Relaxed structures: Fm-3m Al(100) on Fm-3m LuS(100)

9 cells of Al(100) on 5 of LuS(100), with [01-1] along [01-3]; the film is strained by +0.1% and +0.1% in the plane and +0.1% along its normal. The learned potential PET-MAD placed the film on the substrate, for up to three pairs of terminations. DFT then relaxed up to 6 Å on each side of the interface, with the rest of the substrate held and the rest of the film rigid, and the same atoms of each slab alone.

The interface (Al54Lu25S25), relaxed in r2SCAN+rVV10:
104
Lattice="3.7756 7.5511 0 -7.5511 3.7756 0 0 0 38.4" pbc="T T F"
S -1.885 1.886 7.219
S -5.661 5.662 7.219
S -1.885 5.662 7.219
S 1.89 5.662 7.219
S -1.885 9.438 7.219
Lu -3.773 3.772 7.539
Lu 0.002 3.772 7.539
Lu -3.773 7.548 7.539
Lu 0.002 7.548 7.539
Lu -3.773 11.324 7.539
Lu -1.887 1.887 10.042
Lu -5.663 5.663 10.042
Lu -1.887 5.663 10.042
Lu 1.888 5.663 10.042
Lu -1.887 9.439 10.042
S 0 0.001 10.103
S -3.776 3.776 10.103
S 0 3.776 10.103
S -3.776 7.552 10.103
S 0 7.552 10.103
Lu 0 0 12.738
S -1.888 1.888 12.738
Lu -3.776 3.776 12.738
Lu 0 3.776 12.738
S -5.663 5.663 12.738
S -1.888 5.663 12.738
S 1.888 5.663 12.738
Lu -3.776 7.551 12.738
Lu 0 7.551 12.738
S -1.888 9.439 12.738
Lu -1.885 1.888 15.422
Lu -5.665 5.668 15.407
Lu -1.888 5.662 15.422
Lu 1.89 5.657 15.407
Lu -1.89 9.437 15.422
S 0 -0.001 15.489
S -3.778 3.78 15.472
S 0.001 3.775 15.482
S 0.003 7.545 15.472
S -3.775 7.551 15.482
S -1.914 1.928 18.018
S 1.921 5.648 18.005
S -5.694 5.675 18.005
S -1.886 5.662 18.033
S -1.858 9.393 18.018
Lu -7.547 3.773 18.387
Lu -0.04 3.817 18.394
Lu -3.736 7.504 18.389
Lu -3.866 3.762 18.767
Lu 0.095 7.561 18.76
Al -6.214 3.283 21.144
Al 1.058 5.616 21.116
Al -4.796 5.701 21.118
Al 2.47 8.037 21.147
Al -3.762 1.882 21.214
Al 0.075 3.017 21.257
Al -2.379 4.328 21.252
Al -1.358 6.984 21.258
Al -3.812 8.298 21.257
Al -5.644 7.547 23.145
Al -1.848 2.457 23.158
Al -4.355 3.792 23.158
Al -6.858 5.01 23.159
Al -0.607 5.018 23.185
Al -3.131 6.297 23.186
Al 3.12 6.307 23.158
Al 0.617 7.524 23.159
Al -1.892 8.859 23.159
Al -1.238 0.623 25.093
Al -3.757 1.882 25.088
Al -6.275 3.142 25.093
Al 0.021 3.136 25.095
Al -2.491 4.391 25.09
Al -5.017 5.663 25.095
Al 1.28 5.653 25.095
Al -1.247 6.924 25.091
Al -3.758 8.18 25.095
Al -1.868 2.512 27.104
Al -4.385 3.77 27.104
Al -6.903 5.029 27.104
Al -0.61 5.029 27.104
Al -3.127 6.287 27.104
Al -5.644 7.546 27.104
Al 0.649 7.546 27.104
Al -1.868 8.805 27.104
Al -4.385 10.063 27.104
Al -1.24 0.624 29.116
Al -3.757 1.883 29.116
Al -6.274 3.141 29.116
Al 0.019 3.141 29.116
Al -2.498 4.4 29.116
Al -5.015 5.658 29.116
Al 1.277 5.658 29.116
Al -1.24 6.917 29.116
Al -3.757 8.175 29.116
Al -1.868 2.51 31.145
Al -4.385 3.769 31.145
Al -6.902 5.027 31.145
Al -0.609 5.027 31.145
Al -3.126 6.286 31.145
Al -5.643 7.544 31.145
Al 0.649 7.544 31.145
Al -1.868 8.803 31.145
Al -4.385 10.061 31.145

The strained slab of Fm-3m Al(100) alone (Al54), relaxed in r2SCAN+rVV10:
54
Lattice="3.7756 7.5511 0 -7.5511 3.7756 0 0 0 24" pbc="T T F"
Al -1.237 0.623 7.123
Al -3.754 1.881 7.123
Al -6.271 3.14 7.123
Al 0.022 3.14 7.123
Al -2.495 4.398 7.123
Al -5.012 5.657 7.123
Al 1.28 5.657 7.123
Al -1.237 6.915 7.123
Al -3.754 8.174 7.123
Al -1.866 2.511 9.069
Al -4.383 3.769 9.069
Al -6.9 5.028 9.069
Al -0.607 5.028 9.069
Al -3.124 6.286 9.069
Al -5.642 7.545 9.069
Al 0.651 7.545 9.069
Al -1.866 8.803 9.069
Al -4.383 10.062 9.069
Al -1.237 0.623 10.979
Al -3.754 1.881 10.979
Al -6.271 3.14 10.979
Al 0.022 3.14 10.979
Al -2.495 4.399 10.979
Al -5.012 5.657 10.979
Al 1.28 5.657 10.979
Al -1.237 6.916 10.979
Al -3.754 8.174 10.979
Al -1.866 2.511 13.01
Al -4.383 3.769 13.01
Al -6.9 5.028 13.01
Al -0.608 5.028 13.01
Al -3.125 6.286 13.01
Al -5.642 7.545 13.01
Al 0.651 7.545 13.01
Al -1.866 8.803 13.01
Al -4.383 10.062 13.01
Al -1.238 0.623 15.023
Al -3.755 1.882 15.023
Al -6.272 3.14 15.023
Al 0.021 3.14 15.023
Al -2.496 4.399 15.023
Al -5.013 5.657 15.023
Al 1.28 5.657 15.023
Al -1.238 6.916 15.023
Al -3.755 8.174 15.023
Al -1.866 2.509 17.052
Al -4.383 3.768 17.052
Al -6.9 5.026 17.052
Al -0.607 5.026 17.052
Al -3.124 6.285 17.052
Al -5.641 7.543 17.052
Al 0.651 7.543 17.052
Al -1.866 8.802 17.052
Al -4.383 10.06 17.052
